Relaxed structures: Pnnm Zr2Se(110) on F-43m AlAs(110)

2 cells of Zr2Se(110) on 6 of AlAs(110), with [001] along [1-1-2]; the film is strained by −3.1% and −4.1% in the plane and +4.0% along its normal. The learned potential PET-MAD placed the film on the substrate, for up to three pairs of terminations. DFT then relaxed up to 6 Å on each side of the interface, with the rest of the substrate held and the rest of the film rigid, and the same atoms of each slab alone.

The interface (54 Al, 54 As, 48 Se and 96 Zr atoms), relaxed in r2SCAN+rVV10:
252
Lattice="4.0073 5.6672 0 -16.0292 11.3344 0 0 0 51.2" pbc="T T F"
As -2.008 4.08 6.844
As 2 4.08 6.844
As -10.022 9.747 6.844
As -6.015 9.747 6.844
As -2.008 9.747 6.844
As -10.022 15.415 6.844
Al -4.011 5.238 7.523
Al -0.003 5.238 7.523
Al -12.025 10.905 7.523
Al -8.018 10.905 7.523
Al -4.011 10.905 7.523
Al -12.025 16.573 7.523
Al -2.003 2.849 8.966
Al 2.004 2.849 8.966
Al -10.018 8.516 8.966
Al -6.01 8.516 8.966
Al -2.003 8.516 8.966
Al -10.018 14.183 8.966
As -0.001 1.425 9.079
As -8.015 7.093 9.079
As -4.008 7.093 9.079
As -0.001 7.093 9.079
As -12.023 12.76 9.079
As -8.015 12.76 9.079
As -2.003 4.222 11.043
As 2.005 4.222 11.043
As -10.017 9.889 11.043
As -6.01 9.889 11.043
As -2.003 9.889 11.043
As -10.017 15.556 11.043
Al -4.006 5.652 11.082
Al 0.001 5.652 11.082
Al -12.02 11.32 11.082
Al -8.013 11.32 11.082
Al -4.006 11.32 11.082
Al -12.02 16.987 11.082
As 0 1.417 13.065
Al -2.004 2.834 13.065
Al 2.004 2.834 13.065
As -8.015 7.084 13.065
As -4.007 7.084 13.065
As 0 7.084 13.065
Al -10.018 8.501 13.065
Al -6.011 8.501 13.065
Al -2.004 8.501 13.065
As -12.022 12.751 13.065
As -8.015 12.751 13.065
Al -10.018 14.168 13.065
Al 0 0 15.069
As -6.011 4.25 15.069
As -2.004 4.25 15.069
As 2.004 4.25 15.069
Al -8.015 5.667 15.069
Al -4.007 5.667 15.069
Al 0 5.667 15.069
As -14.026 9.918 15.069
As -10.018 9.918 15.069
As -6.011 9.918 15.069
Al -12.022 11.334 15.069
Al -8.015 11.334 15.069
As 0 1.417 17.072
Al -2.004 2.834 17.072
Al 2.004 2.834 17.072
As -8.015 7.084 17.072
As -4.007 7.084 17.072
As 0 7.084 17.072
Al -10.018 8.501 17.072
Al -6.011 8.501 17.072
Al -2.004 8.501 17.072
As -12.022 12.751 17.072
As -8.015 12.751 17.072
Al -10.018 14.168 17.072
As -5.979 4.3 19.002
Al -3.965 5.666 19.036
As -10.04 9.925 19.034
Al -4.057 11.26 19.025
Al -0.007 0.005 19.076
As 2.026 4.232 19.073
As -1.927 4.318 19.085
Al 0.087 5.736 19.118
As -6.094 9.9 19.08
Al -12.024 11.339 19.1
Al -8.066 11.349 19.054
As -10.029 15.581 19.133
As -4.005 7.227 20.89
As -8.121 6.941 21.034
Al -6.144 8.425 21.042
Al -10.029 8.514 21.014
Al -1.93 8.548 20.958
As -8.022 12.76 21.036
Al -13.93 14.081 21.018
As -0.015 1.485 21.064
As 0.154 7.2 21.116
Al -1.927 3.083 21.194
As -11.97 12.627 21.191
Al -10.035 14.153 21.162
Al 3.983 5.633 22.97
Al -7.974 11.274 22.995
As 2.071 4.004 23.078
As -9.931 9.749 23.094
As -1.798 9.666 23.087
As -1.701 4.784 23.217
Al -3.663 6.613 23.192
Al 0.585 5.951 23.272
Al -4.864 11.824 23.26
As -6.41 9.092 23.416
Al -11.862 11.304 23.38
As -9.972 15.421 23.364
Zr -6.185 6.356 24.569
Zr -1.411 7.358 24.668
Zr -3.963 9.252 24.727
Zr -3.726 4.324 24.777
Zr -14.177 12.156 24.989
Zr -12.157 15.07 25.092
Zr -8.615 8.332 25.268
Zr -6.536 11.073 25.436
Se -11.209 7.959 26.009
Se -9.202 10.877 26.045
Se -0.135 2.171 26.182
Zr -13.406 9.529 26.221
Zr -0.855 4.758 26.287
Se 1.883 4.993 26.325
Zr -11.461 12.357 26.261
Se -8.04 5.734 26.431
Zr 1.151 7.565 26.363
Se -6.058 8.49 26.45
Zr -3.808 6.856 26.709
Zr -1.81 9.71 26.9
Se -3.185 4.316 27.574
Se -1.207 7.138 27.571
Zr 1.9 2.878 27.941
Zr -0.093 0.069 27.953
Zr -10.835 9.822 27.991
Se -13.396 11.598 27.962
Zr -8.815 12.663 28.023
Se -11.375 14.441 27.952
Zr -9.727 6.933 28.268
Zr -7.741 9.735 28.261
Zr -4.711 9.714 28.527
Zr -6.713 6.866 28.563
Zr -1.062 2.855 28.907
Zr 0.928 5.679 28.934
Se -4.185 7.21 29.43
Se -2.198 10.045 29.492
Zr -2.024 5.644 29.686
Zr -0.023 8.481 29.681
Zr -13.6 9.631 29.793
Zr -11.602 12.466 29.795
Se -11.419 8.093 30.087
Se -9.423 10.923 30.076
Zr -14.554 12.422 30.558
Zr -12.55 15.255 30.558
Zr -8.926 8.432 31.017
Zr -6.923 11.265 31.017
Zr -5.897 8.409 31.253
Zr -3.893 11.242 31.253
Se -2.172 3.647 31.498
Zr 0.538 3.851 31.529
Se -0.168 6.481 31.498
Zr 2.541 6.685 31.529
Zr -4.821 5.538 31.558
Zr -2.818 8.371 31.558
Se -12.459 10.941 31.908
Se -10.455 13.774 31.908
Zr -11.896 8.415 32.728
Zr -9.893 11.248 32.728
Se -9.648 6.837 33.142
Se -7.644 9.671 33.142
Zr -14.829 10.488 33.133
Zr -12.825 13.322 33.133
Se 0.53 1.74 33.202
Zr -4.167 2.947 33.164
Se 2.534 4.573 33.202
Zr -2.163 5.78 33.164
Se -4.416 7.368 33.579
Se -2.412 10.202 33.579
Zr -7.09 7.144 33.977
Zr -5.086 9.977 33.977
Zr -1.428 3.134 34.432
Zr 0.576 5.967 34.432
Zr -9.653 8.971 34.888
Zr -12.194 10.72 34.891
Zr -7.65 11.805 34.888
Zr -10.191 13.553 34.891
Zr -4.391 5.23 35.349
Zr -2.387 8.064 35.349
Zr -14.758 12.552 35.799
Zr -12.754 15.385 35.799
Se -1.404 0.997 36.2
Se 0.599 3.83 36.2
Zr -3.659 2.587 36.615
Zr -1.655 5.42 36.615
Se -6.351 6.623 36.577
Zr -7.021 9.21 36.643
Se -4.347 9.457 36.577
Zr -5.017 12.044 36.643
Se -12.202 12.854 36.636
Se -10.199 15.688 36.636
Zr -9.957 11.282 37.049
Zr -7.953 14.115 37.049
Se -9.392 8.761 37.87
Se -7.389 11.594 37.87
Zr -0.995 2.823 38.222
Zr -6.362 4.516 38.25
Zr 1.009 5.656 38.222
Zr -4.358 7.349 38.25
Se -3.65 4.717 38.284
Se -1.646 7.55 38.284
Zr -15.956 11.291 38.52
Zr -13.952 14.124 38.52
Zr -12.925 11.264 38.762
Zr -10.921 14.098 38.762
Zr -7.286 7.28 39.238
Zr -5.283 10.114 39.238
Se -10.416 11.615 39.705
Se -8.413 14.448 39.705
Zr -3.795 2.693 40.04
Zr -1.792 5.526 40.04
Zr -10.248 7.246 39.991
Zr -8.244 10.079 39.991
Se 0.35 4 40.281
Se 2.354 6.834 40.281
Zr -4.757 5.499 40.868
Zr -2.753 8.332 40.868
Zr 0.829 1.538 41.296
Zr 2.833 4.371 41.296
Zr -12.172 12.854 41.463
Zr -10.168 15.688 41.463
Se -8.43 8.086 41.796
Zr -11.072 9.953 41.783
Se -6.426 10.92 41.796
Zr -9.068 12.787 41.783
Zr -7.689 5.442 41.875
Zr -5.685 8.276 41.875
Se -2.623 3.984 42.167
Se -0.619 6.818 42.167
Zr -2.077 1.471 42.888
Zr -0.073 4.304 42.888
Zr -5.046 3.572 43.199
Zr -3.043 6.405 43.199
Zr -10.46 7.399 43.434
Zr -8.457 10.233 43.434
Se -13.973 14.129 43.456
Se -11.97 16.962 43.456
Se -5.644 6.121 43.654
Se -3.64 8.954 43.654
Zr -13.321 11.539 43.84
Se -10.639 11.77 43.815
Zr -11.318 14.373 43.84
Se -8.635 14.604 43.815
Zr -7.714 7.584 44.431
Zr -5.711 10.418 44.431

The strained slab of Pnnm Zr2Se(110) alone (48 Se and 96 Zr atoms), relaxed in r2SCAN+rVV10:
144
Lattice="4.0073 5.6672 0 -16.0292 11.3344 0 0 0 33.6" pbc="T T F"
Zr -3.559 4.68 6.947
Zr -1.563 7.503 6.947
Zr -5.956 6.374 6.983
Zr -3.954 9.207 6.983
Zr -14.082 12.26 7.496
Zr -12.206 14.913 7.495
Zr -8.515 8.173 7.876
Zr -6.502 11.02 7.876
Se -11.218 7.97 8.074
Se -9.186 10.783 8.072
Se -0.157 2.26 8.439
Se 1.858 5.109 8.439
Zr -2.874 2.066 8.546
Zr -0.862 4.893 8.548
Zr -13.439 9.543 8.53
Se -5.983 8.517 8.648
Zr -11.382 12.338 8.577
Se -7.981 5.68 8.654
Zr -5.768 4.112 9.041
Zr -3.768 6.948 9.043
Se -3.191 4.415 9.818
Se -1.188 7.248 9.818
Zr -0.136 0.134 10.172
Zr 1.864 2.969 10.166
Zr -10.746 9.758 10.156
Se -13.454 11.682 10.181
Zr -8.74 12.596 10.156
Se -11.453 14.511 10.181
Zr -9.73 6.916 10.464
Zr -7.723 9.747 10.466
Zr -6.681 6.888 10.713
Zr -4.68 9.718 10.713
Zr -1.092 2.918 11.113
Zr 0.922 5.765 11.113
Se -6.194 4.418 11.69
Se -4.188 7.25 11.692
Zr -4.022 2.874 11.916
Zr -2.012 5.704 11.913
Zr -13.605 9.664 11.969
Zr -11.595 12.493 11.967
Se -11.428 8.117 12.274
Se -9.42 10.948 12.271
Zr -14.549 12.458 12.766
Zr -12.545 15.291 12.766
Zr -8.921 8.468 13.225
Zr -6.918 11.301 13.225
Zr -7.895 5.611 13.461
Zr -5.892 8.445 13.461
Zr -1.461 1.054 13.737
Se -2.167 3.683 13.706
Zr 0.543 3.887 13.737
Se -0.163 6.517 13.706
Zr -4.816 5.574 13.766
Zr -2.813 8.407 13.766
Se -12.454 10.977 14.116
Se -10.45 13.81 14.116
Zr -11.891 8.451 14.936
Zr -9.887 11.285 14.936
Zr -14.824 10.524 15.341
Zr -12.82 13.358 15.341
Se 0.535 1.776 15.41
Zr -4.162 2.983 15.372
Se 2.539 4.609 15.41
Zr -2.158 5.816 15.372
Se -9.643 6.873 15.35
Se -7.639 9.707 15.35
Se -6.415 4.571 15.787
Se -4.411 7.404 15.787
Zr -7.085 7.18 16.185
Zr -5.081 10.013 16.185
Zr -1.423 3.17 16.64
Zr 0.581 6.004 16.64
Zr -9.648 9.008 17.096
Zr -12.189 10.756 17.099
Zr -7.645 11.841 17.096
Zr -10.186 13.59 17.099
Zr -4.386 5.266 17.558
Zr -2.382 8.1 17.558
Zr -14.753 12.588 18.007
Zr -12.749 15.421 18.007
Se -1.399 1.033 18.408
Se 0.604 3.867 18.408
Zr -3.654 2.623 18.823
Zr -1.65 5.457 18.823
Se -6.346 6.66 18.785
Se -4.342 9.493 18.785
Se -14.201 10.057 18.845
Se -12.197 12.89 18.845
Zr -9.02 6.413 18.851
Zr -7.016 9.246 18.851
Zr -11.956 8.484 19.257
Zr -9.952 11.318 19.257
Se -9.387 8.797 20.078
Se -7.384 11.63 20.078
Zr -0.99 2.859 20.43
Zr 1.014 5.692 20.43
Zr -6.357 4.552 20.458
Se -3.645 4.753 20.492
Zr -4.353 7.385 20.458
Se -1.641 7.586 20.492
Zr -15.951 11.327 20.728
Zr -13.947 14.161 20.728
Zr -12.92 11.301 20.971
Zr -10.916 14.134 20.971
Zr -7.281 7.316 21.446
Zr -5.278 10.15 21.446
Se -12.415 8.817 21.913
Se -10.411 11.651 21.913
Zr -3.79 2.729 22.248
Zr -1.787 5.562 22.248
Zr -10.243 7.282 22.199
Zr -8.239 10.116 22.199
Se -1.649 1.203 22.489
Se 0.355 4.036 22.489
Zr -4.752 5.535 23.076
Zr -2.748 8.368 23.076
Zr 0.834 1.574 23.504
Zr 2.838 4.407 23.504
Zr -14.171 10.057 23.672
Zr -12.167 12.89 23.672
Se -8.425 8.123 24.004
Zr -11.067 9.989 23.991
Se -6.421 10.956 24.004
Zr -9.063 12.823 23.991
Zr -7.684 5.478 24.083
Zr -5.68 8.312 24.083
Se -2.618 4.02 24.375
Se -0.614 6.854 24.375
Zr -2.072 1.507 25.096
Zr -0.068 4.341 25.096
Zr -5.041 3.608 25.407
Zr -3.038 6.441 25.407
Zr -10.455 7.436 25.642
Zr -8.452 10.269 25.642
Se -15.972 11.331 25.664
Se -13.968 14.165 25.664
Se -5.639 6.157 25.863
Se -3.635 8.991 25.863
Se -12.638 8.973 26.023
Zr -13.316 11.575 26.048
Se -10.634 11.806 26.023
Zr -11.313 14.409 26.048
Zr -7.709 7.62 26.639
Zr -5.706 10.454 26.639

The interface (54 Al, 54 As, 48 Se and 96 Zr atoms), relaxed in r2SCAN+rVV10:
252
Lattice="4.0073 5.6672 0 -16.0292 11.3344 0 0 0 51.2" pbc="T T F"
As -2.008 4.08 6.756
As 2 4.08 6.756
As -10.022 9.747 6.756
As -6.015 9.747 6.756
As -2.008 9.747 6.756
As -10.022 15.415 6.756
Al -4.011 5.238 7.435
Al -0.003 5.238 7.435
Al -12.025 10.905 7.435
Al -8.018 10.905 7.435
Al -4.011 10.905 7.435
Al -12.025 16.573 7.435
Al -2.003 2.849 8.878
Al 2.004 2.849 8.878
Al -10.018 8.516 8.878
Al -6.01 8.516 8.878
Al -2.003 8.516 8.878
Al -10.018 14.183 8.878
As -0.001 1.425 8.991
As -8.015 7.093 8.991
As -4.008 7.093 8.991
As -0.001 7.093 8.991
As -12.023 12.76 8.991
As -8.015 12.76 8.991
As -2.003 4.222 10.954
As 2.005 4.222 10.954
Al -4.006 5.652 10.994
Al 0.001 5.652 10.994
As -10.017 9.889 10.954
As -6.01 9.889 10.954
As -2.003 9.889 10.954
Al -12.02 11.32 10.994
Al -8.013 11.32 10.994
Al -4.006 11.32 10.994
As -10.017 15.556 10.954
Al -12.02 16.987 10.994
As 0 1.417 12.977
Al -2.004 2.834 12.977
Al 2.004 2.834 12.977
As -8.015 7.084 12.977
As -4.007 7.084 12.977
As 0 7.084 12.977
Al -10.018 8.501 12.977
Al -6.011 8.501 12.977
Al -2.004 8.501 12.977
As -12.022 12.751 12.977
As -8.015 12.751 12.977
Al -10.018 14.168 12.977
Al 0 0 14.981
As -6.011 4.25 14.981
As -2.004 4.25 14.981
As 2.004 4.25 14.981
Al -8.015 5.667 14.981
Al -4.007 5.667 14.981
Al 0 5.667 14.981
As -14.026 9.918 14.981
As -10.018 9.918 14.981
As -6.011 9.918 14.981
Al -12.022 11.334 14.981
Al -8.015 11.334 14.981
As 0 1.417 16.984
Al -2.004 2.834 16.984
Al 2.004 2.834 16.984
As -8.015 7.084 16.984
As -4.007 7.084 16.984
As 0 7.084 16.984
Al -10.018 8.501 16.984
Al -6.011 8.501 16.984
Al -2.004 8.501 16.984
As -12.022 12.751 16.984
As -8.015 12.751 16.984
Al -10.018 14.168 16.984
As -10.01 9.954 18.9
Al -3.97 11.285 18.936
Al -12.038 16.951 18.909
As 1.965 4.264 18.971
Al -0.07 5.683 19.043
As -14.026 9.924 18.988
As -6.004 9.934 18.964
Al -12.006 11.335 18.977
Al -8.011 11.344 18.962
As -2.052 4.232 19.06
Al -4.015 5.718 19.053
As -1.967 9.883 19.052
As -0.002 1.46 20.802
Al -9.962 8.508 20.829
As -8.009 7.074 20.856
Al -6.02 8.496 20.936
As -8.006 12.853 20.892
Al -13.916 14.07 20.873
As -11.935 12.646 21.028
Al -10.031 14.213 21.017
Al -2.049 2.786 21.087
As -4.037 7.071 21.129
As -0.086 7.044 21.181
Al -2.118 8.601 21.182
Al -8.041 11.242 22.675
Al -0.043 0.091 22.763
As -9.881 9.739 22.867
As 2.122 3.934 22.951
As -6.085 9.821 23.038
Al 0.081 5.349 23.077
Al -8.16 6.129 23.105
As -13.941 9.903 23.118
As -6.124 4.577 23.24
Al -11.748 11.323 23.188
As -1.948 3.609 23.426
Zr -3.605 5.674 23.474
Zr -1.088 7.871 24.114
Al -5.78 7.213 24.196
Zr -14.014 12.571 24.564
Zr -8.296 8.538 24.945
Zr -12.01 15.422 24.911
Zr -6.213 11.407 25.221
Se -10.952 8.271 25.629
Se -8.924 11.252 25.576
Zr -2.596 2.437 25.826
Zr -0.693 5.239 25.766
Zr -13.15 9.943 25.842
Se 0.158 2.621 25.91
Zr -11.243 12.705 25.856
Se 2.025 5.488 25.978
Zr -5.466 4.501 26.148
Se -7.702 6.023 26.112
Se -5.703 8.866 26.148
Zr -3.484 7.257 26.2
Se -0.928 7.609 27.077
Se -2.952 4.772 27.154
Zr -10.55 10.179 27.548
Zr 0.144 0.458 27.586
Zr 2.16 3.315 27.595
Se -13.169 12.011 27.576
Zr -8.563 13.022 27.603
Se -11.114 14.819 27.561
Zr -9.432 7.295 27.883
Zr -7.49 10.096 27.852
Zr -6.435 7.246 28.203
Zr -4.461 10.112 28.201
Zr -0.823 3.273 28.493
Zr 1.167 6.113 28.538
Se -5.912 4.748 28.987
Se -3.91 7.593 28.992
Zr -3.758 3.22 29.269
Zr -1.748 6.061 29.253
Zr -13.325 10.012 29.371
Zr -11.333 12.843 29.38
Se -11.151 8.467 29.654
Se -9.157 11.299 29.651
Zr -14.282 12.809 30.136
Zr -12.279 15.643 30.136
Zr -8.655 8.819 30.595
Zr -6.651 11.653 30.595
Zr -7.629 5.963 30.831
Zr -5.625 8.796 30.831
Zr -1.194 1.405 31.107
Se -1.901 4.035 31.076
Zr 0.809 4.239 31.107
Zr -4.55 5.925 31.136
Se 0.103 6.868 31.076
Zr -2.546 8.759 31.136
Se -12.187 11.328 31.486
Se -10.184 14.162 31.486
Zr -11.625 8.802 32.306
Zr -9.621 11.636 32.306
Zr -3.896 3.334 32.742
Zr -1.892 6.168 32.742
Se -9.376 7.225 32.72
Se -7.373 10.058 32.72
Zr -14.557 10.876 32.711
Zr -12.554 13.709 32.711
Se 0.801 2.127 32.78
Se 2.805 4.96 32.78
Se -6.148 4.922 33.157
Se -4.145 7.756 33.157
Zr -6.818 7.531 33.555
Zr -4.814 10.365 33.555
Zr -1.157 3.521 34.01
Zr 0.847 6.355 34.01
Zr -9.382 9.359 34.466
Zr -11.923 11.107 34.469
Zr -7.378 12.193 34.466
Zr -9.919 13.941 34.469
Zr -4.119 5.618 34.927
Zr -2.115 8.451 34.927
Zr -14.487 12.939 35.377
Zr -12.483 15.773 35.377
Se -1.133 1.384 35.778
Se 0.871 4.218 35.778
Zr -3.387 2.974 36.193
Zr -1.384 5.808 36.193
Zr -8.753 6.764 36.221
Se -6.08 7.011 36.154
Zr -6.75 9.598 36.221
Se -4.076 9.845 36.154
Se -13.935 10.408 36.214
Se -11.931 13.242 36.214
Zr -11.689 8.836 36.627
Zr -9.686 11.669 36.627
Se -9.121 9.148 37.448
Se -7.117 11.982 37.448
Zr -0.724 3.21 37.8
Zr -6.09 4.903 37.828
Zr 1.28 6.044 37.8
Zr -4.087 7.737 37.828
Se -3.378 5.104 37.862
Se -1.374 7.938 37.862
Zr -15.684 11.678 38.098
Zr -13.681 14.512 38.098
Zr -12.654 11.652 38.34
Zr -10.65 14.486 38.34
Zr -7.031 7.67 38.8
Zr -5.027 10.504 38.8
Se -12.146 9.166 39.276
Se -10.142 12 39.276
Zr -3.532 3.084 39.636
Zr -1.528 5.918 39.636
Zr -9.981 7.633 39.561
Zr -7.977 10.467 39.561
Se -1.379 1.552 39.87
Se 0.625 4.386 39.87
Zr -4.5 5.892 40.438
Zr -2.497 8.726 40.438
Zr 1.121 1.912 40.828
Zr 3.125 4.745 40.828
Zr -13.886 10.396 41.032
Zr -11.883 13.23 41.032
Zr -7.434 5.837 41.405
Se -8.168 8.477 41.367
Zr -5.43 8.671 41.405
Zr -10.786 10.331 41.353
Se -6.164 11.311 41.367
Zr -8.783 13.164 41.353
Se -2.365 4.379 41.726
Se -0.361 7.213 41.726
Zr -1.814 1.864 42.57
Zr 0.189 4.698 42.57
Zr -4.737 3.93 42.926
Zr -2.733 6.763 42.926
Zr -10.182 7.779 43.015
Zr -8.178 10.613 43.015
Se -15.678 11.664 43.004
Se -13.674 14.497 43.004
Se -5.404 6.528 43.163
Se -3.4 9.362 43.163
Se -12.359 9.316 43.387
Zr -13.031 11.914 43.403
Se -10.355 12.149 43.387
Zr -11.027 14.747 43.403
Zr -7.448 7.972 44.016
Zr -5.444 10.805 44.016
Zr -2.074 4.178 44.479
Zr -0.07 7.011 44.479

The strained slab of Pnnm Zr2Se(110) alone (48 Se and 96 Zr atoms), relaxed in r2SCAN+rVV10:
144
Lattice="4.0073 5.6672 0 -16.0292 11.3344 0 0 0 33.6" pbc="T T F"
Zr -3.22 4.974 6.758
Zr -1.224 7.796 6.758
Zr -13.906 12.546 7.197
Zr -11.919 15.357 7.198
Zr -8.308 8.569 7.728
Zr -6.306 11.399 7.728
Se -10.98 8.332 7.82
Se -8.977 11.165 7.821
Se 0.106 2.615 8.138
Se 2.111 5.451 8.138
Zr -13.173 9.885 8.225
Zr -11.167 12.716 8.228
Zr -2.603 2.405 8.344
Zr -0.598 5.238 8.345
Se -7.682 5.999 8.277
Se -5.679 8.832 8.277
Zr -5.5 4.453 8.668
Zr -3.498 7.287 8.671
Se -2.956 4.779 9.54
Se -0.953 7.612 9.54
Zr 0.138 0.471 9.857
Zr 2.141 3.305 9.859
Zr -10.6 10.187 9.877
Se -13.177 12.014 9.881
Zr -8.595 13.021 9.877
Se -11.173 14.847 9.881
Zr -9.466 7.259 10.186
Zr -7.462 10.092 10.187
Zr -6.459 7.258 10.435
Zr -4.455 10.092 10.435
Zr -0.825 3.27 10.832
Zr 1.178 6.103 10.832
Se -5.952 4.776 11.354
Se -3.949 7.61 11.356
Zr -3.786 3.238 11.613
Zr -1.783 6.072 11.614
Zr -13.362 10.022 11.691
Zr -11.358 12.856 11.692
Se -11.182 8.474 11.965
Se -9.179 11.308 11.965
Zr -14.31 12.819 12.468
Zr -12.306 15.653 12.468
Zr -8.683 8.829 12.928
Zr -6.679 11.662 12.928
Zr -7.657 5.973 13.163
Zr -5.653 8.806 13.163
Zr -1.222 1.415 13.439
Se -1.928 4.045 13.408
Zr 0.782 4.249 13.439
Se 0.075 6.878 13.408
Zr -4.578 5.935 13.469
Zr -2.574 8.768 13.469
Se -12.215 11.338 13.818
Se -10.211 14.171 13.818
Zr -11.652 8.812 14.638
Zr -9.649 11.646 14.638
Zr -14.585 10.886 15.043
Zr -12.581 13.719 15.043
Se 0.774 2.137 15.113
Zr -3.923 3.344 15.075
Se 2.777 4.97 15.113
Zr -1.92 6.178 15.075
Se -9.404 7.235 15.053
Se -7.4 10.068 15.053
Se -6.176 4.932 15.49
Se -4.172 7.766 15.49
Zr -6.846 7.541 15.887
Zr -4.842 10.375 15.887
Zr -1.184 3.531 16.343
Zr 0.819 6.365 16.343
Zr -9.409 9.369 16.799
Zr -11.951 11.117 16.801
Zr -7.406 12.202 16.799
Zr -9.947 13.951 16.801
Zr -4.147 5.628 17.26
Zr -2.143 8.461 17.26
Zr -14.514 12.949 17.709
Zr -12.511 15.783 17.709
Se -1.161 1.394 18.11
Se 0.843 4.228 18.11
Zr -3.415 2.984 18.525
Zr -1.411 5.818 18.525
Se -6.107 7.021 18.487
Se -4.104 9.854 18.487
Se -13.962 10.418 18.547
Se -11.959 13.252 18.547
Zr -8.781 6.774 18.553
Zr -6.777 9.608 18.553
Zr -11.717 8.846 18.96
Zr -9.713 11.679 18.96
Se -9.149 9.158 19.78
Se -7.145 11.992 19.78
Zr -0.751 3.22 20.132
Zr 1.252 6.054 20.132
Zr -6.118 4.913 20.16
Se -3.406 5.114 20.194
Zr -4.114 7.747 20.16
Se -1.402 7.947 20.194
Zr -15.712 11.688 20.43
Zr -13.708 14.522 20.43
Zr -12.681 11.662 20.673
Zr -10.678 14.495 20.673
Zr -7.059 7.68 21.132
Zr -5.055 10.514 21.132
Se -12.173 9.176 21.608
Se -10.17 12.01 21.608
Zr -10.009 7.643 21.894
Zr -8.005 10.477 21.894
Zr -3.559 3.094 21.969
Zr -1.556 5.927 21.969
Se -1.406 1.562 22.203
Se 0.597 4.396 22.203
Zr -4.528 5.902 22.77
Zr -2.524 8.736 22.77
Zr 1.094 1.922 23.16
Zr 3.097 4.755 23.16
Zr -13.914 10.406 23.365
Zr -11.91 13.239 23.365
Zr -7.462 5.847 23.738
Se -8.196 8.487 23.7
Zr -5.458 8.681 23.738
Zr -10.814 10.34 23.686
Se -6.192 11.321 23.7
Zr -8.81 13.174 23.686
Se -2.393 4.389 24.059
Se -0.389 7.223 24.059
Zr -1.842 1.874 24.903
Zr 0.162 4.708 24.903
Zr -4.764 3.94 25.259
Zr -2.761 6.773 25.259
Zr -10.209 7.789 25.347
Zr -8.206 10.623 25.347
Se -15.705 11.674 25.336
Se -13.702 14.507 25.336
Se -5.431 6.538 25.496
Se -3.428 9.371 25.496
Se -12.387 9.325 25.719
Zr -13.058 11.923 25.736
Se -10.383 12.159 25.719
Zr -11.055 14.757 25.736
Zr -7.476 7.982 26.348
Zr -5.472 10.815 26.348
Zr -2.102 4.188 26.812
Zr -0.098 7.021 26.812
